Relaxed structures from a DFT study of the aqueous cleavage of the Si-C bond of Si(OH)3-CH2SiH3 (a cluster model of SiC or SiCO) by H3PO4; 3 further explicit waters

They can include metastable forms and fragments. Learned potentials proposed many of the starting structures.

The reactants' complex (1 C, 17 H, 10 O, 1 P and 2 Si atoms, singlet), relaxed in B3LYP-D4 in a continuum of water:
31
pbc="F F F"
O -1.276 -0.273 1.327
Si -1.601 -0.522 -0.274
O -3.075 0.149 -0.555
O -0.403 0.2 -1.16
C -1.664 -2.292 -0.776
Si -1.808 -2.677 -2.607
O 0.649 2.476 0.096
P 2.145 2.556 0.605
O 2.957 1.735 -0.46
O 2.192 1.801 1.987
O 2.681 3.927 0.742
O 1.372 -0.693 1.844
O 2.128 -0.741 -0.782
O -1.25 2.463 1.826
H -0.352 -0.484 1.616
H -3.24 1.064 -0.28
H -0.049 1.056 -0.831
H -2.511 -2.77 -0.253
H -0.745 -2.779 -0.404
H -3.012 -2.036 -3.196
H -0.613 -2.19 -3.343
H -1.914 -4.144 -2.819
H -0.075 2.569 0.815
H 2.679 0.776 -0.609
H 1.876 0.843 1.985
H 1.754 -0.95 0.971
H 1.703 -1.332 2.494
H 1.219 -0.59 -1.131
H 2.576 -1.343 -1.397
H -0.984 2.718 2.723
H -1.359 1.484 1.847

The products' complex (1 C, 17 H, 10 O, 1 P and 2 Si atoms, singlet), relaxed in B3LYP-D4 in a continuum of water:
31
pbc="F F F"
O -0.231 2.102 0.463
Si 1.21 1.321 0.496
O 2.448 2.327 0.801
O 1.594 0.554 -0.87
C -1.966 0.154 -2.088
Si -0.96 1.19 -3.273
O -0.729 -1.413 1.065
P 0.179 -0.97 2.27
O 1.038 0.251 1.743
O -0.808 -0.402 3.33
O 1.056 -2.029 2.818
O -2.099 1.642 2.462
O 2.442 -3.318 0.757
O 0.822 -2.032 -0.949
H -0.413 2.757 -0.229
H 2.34 3.036 1.453
H 1.312 -0.386 -1.012
H -2.823 0.73 -1.705
H -2.353 -0.746 -2.595
H 0.206 0.437 -3.804
H -1.79 1.611 -4.436
H -0.454 2.426 -2.616
H -0.233 -1.734 0.244
H -1.356 -0.167 -1.232
H -1.37 0.402 3.017
H -1.538 1.898 1.694
H -2.957 1.394 2.083
H 2.038 -2.9 1.553
H 3.364 -3.017 0.754
H 0.536 -2.53 -1.73
H 1.494 -2.587 -0.464

An intermediate (1 C, 17 H, 10 O, 1 P and 2 Si atoms, singlet), relaxed in B3LYP-D4 in a continuum of water:
31
pbc="F F F"
O -0.283 -2.328 -0.482
Si -1.295 -1.776 0.627
O -0.722 -1.13 1.979
O -2.339 -2.974 0.941
C -2.381 -0.323 -0.277
Si -3.03 1.246 -1.238
O 1.197 1.044 -2.998
P 1.342 0.678 -1.446
O 0.142 1.165 -0.671
O 2.642 1.48 -1.021
O 1.592 -0.812 -1.395
O 3.146 1.006 1.505
O 0.396 1.244 1.972
O 3.064 -1.659 0.795
H 0.453 -1.742 -0.86
H -0.294 -0.22 2.03
H -2.945 -2.904 1.695
H -2.974 -0.179 0.639
H -2.745 -1.07 -0.999
H -4.492 1.069 -1.354
H -2.375 1.247 -2.558
H -2.687 2.426 -0.425
H 0.933 1.964 -3.17
H -1.358 0.135 -0.384
H 2.882 1.358 -0.04
H 3.207 0.026 1.391
H 2.243 1.15 1.864
H -0.089 1.955 2.418
H 0.276 1.385 0.993
H 3.909 -2.035 0.506
H 2.587 -1.425 -0.036

An intermediate (1 C, 17 H, 10 O, 1 P and 2 Si atoms, singlet), relaxed in B3LYP-D4 in a continuum of water:
31
pbc="F F F"
O 1.347 2.165 -1.186
Si 0.67 0.797 -1.664
O -0.226 1.031 -2.976
O 1.29 -0.606 -1.381
C -1.426 2.099 1.737
Si -1.861 1.395 0.085
O 1.321 -2.397 3.055
P 1.052 -1.267 1.973
O 1.266 0.049 2.622
O 2.005 -1.605 0.788
O -0.428 -1.426 1.464
O -1.859 -1.045 -3.279
O -0.734 -2.368 -0.978
O 2.384 2.103 1.198
H 1.808 2.163 -0.28
H -0.826 0.264 -3.223
H -0.558 -3.315 -1.094
H -1.204 1.301 2.459
H -2.281 2.69 2.107
H -2.175 2.405 -0.946
H -0.6 0.683 -0.45
H -2.844 0.293 0.083
H 1.193 -3.31 2.744
H -0.552 2.763 1.654
H 1.761 -1.154 -0.129
H -1.633 -1.634 -2.527
H -1.732 -1.588 -4.072
H 0.086 -1.899 -1.277
H -0.575 -1.881 0.573
H 3.34 1.941 1.204
H 1.99 1.355 1.716

An intermediate (1 C, 17 H, 10 O, 1 P and 2 Si atoms, singlet), relaxed in B3LYP-D4 in a continuum of water:
31
pbc="F F F"
O 1.219 2.292 -1.004
Si 0.654 0.935 -1.61
O -0.152 1.132 -2.976
O 1.446 -0.428 -1.475
C -1.349 2.081 1.698
Si -1.877 1.27 0.129
O 1.31 -2.426 2.945
P 1.177 -1.234 1.874
O 1.435 0.029 2.632
O 2.051 -1.543 0.679
O -0.35 -1.238 1.408
O -1.562 -1.055 -3.314
O -0.988 -2.467 -0.912
O 2.331 2.19 1.303
H 1.703 2.272 -0.098
H -0.69 0.322 -3.252
H -1.689 -3.121 -0.758
H -0.992 1.341 2.427
H -2.219 2.612 2.12
H -2.31 2.205 -0.929
H -0.616 0.594 -0.509
H -2.771 0.102 0.231
H 1.213 -3.314 2.561
H -0.554 2.816 1.503
H 1.732 -0.88 -0.58
H -1.4 -1.584 -2.499
H -1.288 -1.628 -4.047
H -0.214 -2.994 -1.173
H -0.552 -1.758 0.582
H 3.294 2.094 1.25
H 2.011 1.383 1.796
